Relaxed crystal structures

GaB15Se16 (Cm), relaxed in r2SCAN+D4:
{"group": "Cm", "cell": {"a": 11.383, "b": 13.139, "c": 8.151, "beta": 118.06}, "sites": [["Ga", "2a", 0, 0, 0], ["B", "2a", 0.0932, 0, 0.2768], ["B", "2a", 0.5014, 0, 0.007], ["B", "2a", 0.5794, 0, 0.2399], ["B", "4b", 0.0023, 0.2493, 0.0041], ["B", "4b", 0.081, 0.2483, 0.2384], ["B", "4b", 0.2478, 0.3758, 0.0031], ["B", "4b", 0.2519, 0.1273, 0.0007], ["B", "4b", 0.3288, 0.1258, 0.2358], ["B", "4b", 0.3299, 0.3763, 0.2383], ["Se", "2a", 0.2922, 0, 0.8771], ["Se", "2a", 0.298, 0, 0.3752], ["Se", "2a", 0.7636, 0, 0.8542], ["Se", "2a", 0.7891, 0, 0.3669], ["Se", "4b", 0.0386, 0.3739, 0.3635], ["Se", "4b", 0.0394, 0.3753, 0.8825], ["Se", "4b", 0.0416, 0.1278, 0.3781], ["Se", "4b", 0.045, 0.1395, 0.8538], ["Se", "4b", 0.2893, 0.2501, 0.3643], ["Se", "4b", 0.2954, 0.2526, 0.8788]]}

BiB15Se16 (Cm), relaxed in r2SCAN+D4:
{"group": "Cm", "cell": {"a": 11.648, "b": 13.357, "c": 8.152, "beta": 118.49}, "sites": [["Bi", "2a", 0, 0, 0], ["B", "2a", 0.1158, 0, 0.3346], ["B", "2a", 0.534, 0, 0.1053], ["B", "2a", 0.6129, 0, 0.3384], ["B", "4b", 0.0407, 0.2492, 0.099], ["B", "4b", 0.1172, 0.2474, 0.3325], ["B", "4b", 0.2722, 0.3775, 0.0923], ["B", "4b", 0.294, 0.1334, 0.0912], ["B", "4b", 0.3599, 0.3773, 0.3273], ["B", "4b", 0.3649, 0.1283, 0.3256], ["Se", "2a", 0.3213, 0, 0.4461], ["Se", "2a", 0.3288, 0, 0.9714], ["Se", "2a", 0.748, 0, 0.9264], ["Se", "2a", 0.8217, 0, 0.4597], ["Se", "4b", 0.0678, 0.376, 0.981], ["Se", "4b", 0.0715, 0.1231, 0.4544], ["Se", "4b", 0.0728, 0.3724, 0.4594], ["Se", "4b", 0.0987, 0.1651, 0.9347], ["Se", "4b", 0.3242, 0.2503, 0.4568], ["Se", "4b", 0.3378, 0.2587, 0.9729]]}

B15AsSe16 (Cm), relaxed in r2SCAN+D4:
{"group": "Cm", "cell": {"a": 11.507, "b": 13.092, "c": 8.126, "beta": 117.7}, "sites": [["B", "2a", 0, 0, 0], ["B", "2a", 0.0792, 0, 0.2337], ["B", "2a", 0.4691, 0, 0.9516], ["B", "4b", 0.0781, 0.2512, 0.2305], ["B", "4b", 0.2444, 0.1264, 0.9967], ["B", "4b", 0.2542, 0.38, 0.0142], ["B", "4b", 0.3207, 0.1274, 0.2311], ["B", "4b", 0.3397, 0.3801, 0.2515], ["B", "4b", 0.4974, 0.2481, 0.9979], ["As", "2a", 0.5866, 0, 0.2263], ["Se", "2a", 0.27, 0, 0.8502], ["Se", "2a", 0.2848, 0, 0.3591], ["Se", "2a", 0.792, 0, 0.8773], ["Se", "2a", 0.8667, 0, 0.4334], ["Se", "4b", 0.0251, 0.365, 0.3673], ["Se", "4b", 0.0379, 0.1267, 0.8716], ["Se", "4b", 0.0382, 0.3744, 0.864], ["Se", "4b", 0.0437, 0.1284, 0.3584], ["Se", "4b", 0.2833, 0.2537, 0.3604], ["Se", "4b", 0.29, 0.2528, 0.8793]]}

B13AsSe14 (R3), no spin, relaxed in r2SCAN+D4:
{"group": "R3", "cell": {"a": 8.822, "c": 21.272}, "sites": [["As", "3a", 0, 0, 0.061], ["B", "3a", 0, 0, 0.9617], ["B", "9b", 0.3023, 0.8641, 0.0396], ["B", "9b", 0.7105, 0.1446, 0.0394], ["B", "9b", 0.2923, 0.8617, 0.9608], ["B", "9b", 0.7148, 0.1439, 0.9607], ["Se", "9b", 0.3015, 0.0617, 0.0902], ["Se", "9b", 0.5322, 0.8973, 0.081], ["Se", "3a", 0, 0, 0.7469], ["Se", "9b", 0.7629, 0.9506, 0.9204], ["Se", "9b", 0.4781, 0.0965, 0.917], ["Se", "3a", 0, 0, 0.2511]]}

B16PoSe15 (Cm), relaxed in r2SCAN+D4:
{"group": "Cm", "cell": {"a": 11.364, "b": 13.122, "c": 8.147, "beta": 117.59}, "sites": [["B", "2a", 0, 0, 0], ["B", "2a", 0.0686, 0, 0.2322], ["B", "2a", 0.4906, 0, 0.0025], ["B", "2a", 0.5686, 0, 0.2351], ["B", "4b", 0.0686, 0.2491, 0.2358], ["B", "4b", 0.2349, 0.3682, 0.9992], ["B", "4b", 0.2446, 0.1244, 0.0055], ["B", "4b", 0.3166, 0.3742, 0.2312], ["B", "4b", 0.3199, 0.1246, 0.238], ["B", "4b", 0.4901, 0.2513, 0.0034], ["Po", "2a", 0.7677, 0, 0.8309], ["Se", "2a", 0.2785, 0, 0.3651], ["Se", "2a", 0.2831, 0, 0.8776], ["Se", "2a", 0.7764, 0, 0.3568], ["Se", "4b", 0.0255, 0.1242, 0.3588], ["Se", "4b", 0.0281, 0.3746, 0.3624], ["Se", "4b", 0.0289, 0.3726, 0.8761], ["Se", "4b", 0.0377, 0.1258, 0.8772], ["Se", "4b", 0.2775, 0.2498, 0.3632], ["Se", "4b", 0.2824, 0.2474, 0.8773]]}

SbB15Se16 (Cm), relaxed in r2SCAN+D4:
{"group": "Cm", "cell": {"a": 11.596, "b": 13.154, "c": 8.172, "beta": 118.05}, "sites": [["Sb", "2a", 0, 0, 0], ["B", "2a", 0.1298, 0, 0.3006], ["B", "2a", 0.5185, 0, 0.0139], ["B", "2a", 0.5978, 0, 0.2465], ["B", "4b", 0.0217, 0.248, 0.0155], ["B", "4b", 0.1018, 0.2468, 0.2478], ["B", "4b", 0.2562, 0.3798, 0.9946], ["B", "4b", 0.2785, 0.1288, 0.0121], ["B", "4b", 0.3435, 0.3802, 0.2319], ["B", "4b", 0.3532, 0.1269, 0.2463], ["Se", "2a", 0.3138, 0, 0.887], ["Se", "2a", 0.3281, 0, 0.3922], ["Se", "2a", 0.7174, 0, 0.8085], ["Se", "2a", 0.8059, 0, 0.3682], ["Se", "4b", 0.0527, 0.3724, 0.8907], ["Se", "4b", 0.0598, 0.3727, 0.372], ["Se", "4b", 0.0613, 0.126, 0.3851], ["Se", "4b", 0.0766, 0.1437, 0.8659], ["Se", "4b", 0.3086, 0.2525, 0.3653], ["Se", "4b", 0.3177, 0.2555, 0.8865]]}

SbB15Se16 (Cm), no spin, relaxed in r2SCAN+D4:
{"group": "Cm", "cell": {"a": 11.66, "b": 13.286, "c": 8.134, "beta": 118.56}, "sites": [["Sb", "2a", -0.0009, 0, 0.0055], ["B", "2a", 0.1136, 0, 0.3284], ["B", "2a", 0.5341, 0, 0.104], ["B", "2a", 0.6134, 0, 0.3382], ["B", "4b", 0.0399, 0.2488, 0.099], ["B", "4b", 0.1168, 0.2475, 0.3331], ["B", "4b", 0.2714, 0.3773, 0.0918], ["B", "4b", 0.2959, 0.1329, 0.0933], ["B", "4b", 0.3591, 0.3772, 0.3273], ["B", "4b", 0.3662, 0.1282, 0.3278], ["Se", "2a", 0.32, 0, 0.4452], ["Se", "2a", 0.3297, 0, 0.9716], ["Se", "2a", 0.7463, 0, 0.9263], ["Se", "2a", 0.822, 0, 0.461], ["Se", "4b", 0.0677, 0.3749, 0.9784], ["Se", "4b", 0.0707, 0.1225, 0.4526], ["Se", "4b", 0.0738, 0.3726, 0.4613], ["Se", "4b", 0.0992, 0.1591, 0.941], ["Se", "4b", 0.3243, 0.2503, 0.4582], ["Se", "4b", 0.3368, 0.2587, 0.9719]]}

B16Se15S (Cm), relaxed in r2SCAN+D4:
{"group": "Cm", "cell": {"a": 11.223, "b": 12.959, "c": 8.036, "beta": 117.72}, "sites": [["B", "2a", 0, 0, 0], ["B", "2a", 0.0785, 0, 0.2363], ["B", "2a", 0.4943, 0, 0.0017], ["B", "2a", 0.5783, 0, 0.238], ["B", "4b", 0.0004, 0.2494, 1], ["B", "4b", 0.0786, 0.2497, 0.2363], ["B", "4b", 0.2483, 0.3748, 0.9991], ["B", "4b", 0.2535, 0.1207, 0.0018], ["B", "4b", 0.3278, 0.3749, 0.2353], ["B", "4b", 0.3296, 0.1245, 0.2382], ["Se", "2a", 0.2887, 0, 0.3682], ["Se", "2a", 0.7876, 0, 0.3645], ["Se", "2a", 0.7897, 0, 0.87], ["Se", "4b", 0.0378, 0.1248, 0.3654], ["Se", "4b", 0.0375, 0.3755, 0.8706], ["Se", "4b", 0.0393, 0.3746, 0.3679], ["Se", "4b", 0.0421, 0.1238, 0.8709], ["Se", "4b", 0.2883, 0.2498, 0.3652], ["Se", "4b", 0.2903, 0.2487, 0.8705], ["S", "2a", 0.2968, 0, 0.8907]]}

B16TeSe15 (Cm), relaxed in r2SCAN+D4:
{"group": "Cm", "cell": {"a": 11.337, "b": 13.091, "c": 8.112, "beta": 117.7}, "sites": [["B", "2a", 0, 0, 0], ["B", "2a", 0.0719, 0, 0.2339], ["B", "2a", 0.4933, 0, 0.0023], ["B", "2a", 0.5717, 0, 0.2363], ["B", "4b", 0.0716, 0.2494, 0.2363], ["B", "4b", 0.2391, 0.3701, 0.9995], ["B", "4b", 0.2461, 0.1246, 0.0043], ["B", "4b", 0.32, 0.3743, 0.2333], ["B", "4b", 0.3227, 0.1248, 0.2381], ["B", "4b", 0.4929, 0.2508, 0.0026], ["Te", "2a", 0.7754, 0, 0.8465], ["Se", "2a", 0.2817, 0, 0.3659], ["Se", "2a", 0.2851, 0, 0.8759], ["Se", "2a", 0.7801, 0, 0.3601], ["Se", "4b", 0.0293, 0.1245, 0.3611], ["Se", "4b", 0.0313, 0.3746, 0.3641], ["Se", "4b", 0.0318, 0.3733, 0.8746], ["Se", "4b", 0.0384, 0.1257, 0.8752], ["Se", "4b", 0.2808, 0.2498, 0.3645], ["Se", "4b", 0.2845, 0.248, 0.8753]]}

AlB15Se16 (Cm), relaxed in r2SCAN+D4:
{"group": "Cm", "cell": {"a": 11.386, "b": 13.14, "c": 8.159, "beta": 118.06}, "sites": [["Al", "2a", 0, 0, 0], ["B", "2a", 0.0945, 0, 0.2806], ["B", "2a", 0.504, 0, 0.0136], ["B", "2a", 0.5817, 0, 0.2462], ["B", "4b", 0.0043, 0.2494, 0.0107], ["B", "4b", 0.0831, 0.2481, 0.2448], ["B", "4b", 0.2501, 0.3754, 0.0097], ["B", "4b", 0.2546, 0.127, 0.0072], ["B", "4b", 0.3311, 0.1255, 0.2421], ["B", "4b", 0.3324, 0.3761, 0.2446], ["Se", "2a", 0.2947, 0, 0.8833], ["Se", "2a", 0.3, 0, 0.3812], ["Se", "2a", 0.7652, 0, 0.8598], ["Se", "2a", 0.7914, 0, 0.3726], ["Se", "4b", 0.0408, 0.374, 0.3695], ["Se", "4b", 0.0417, 0.3752, 0.8892], ["Se", "4b", 0.0439, 0.1277, 0.3842], ["Se", "4b", 0.0471, 0.1397, 0.8595], ["Se", "4b", 0.2914, 0.2499, 0.3701], ["Se", "4b", 0.2976, 0.2524, 0.8851]]}
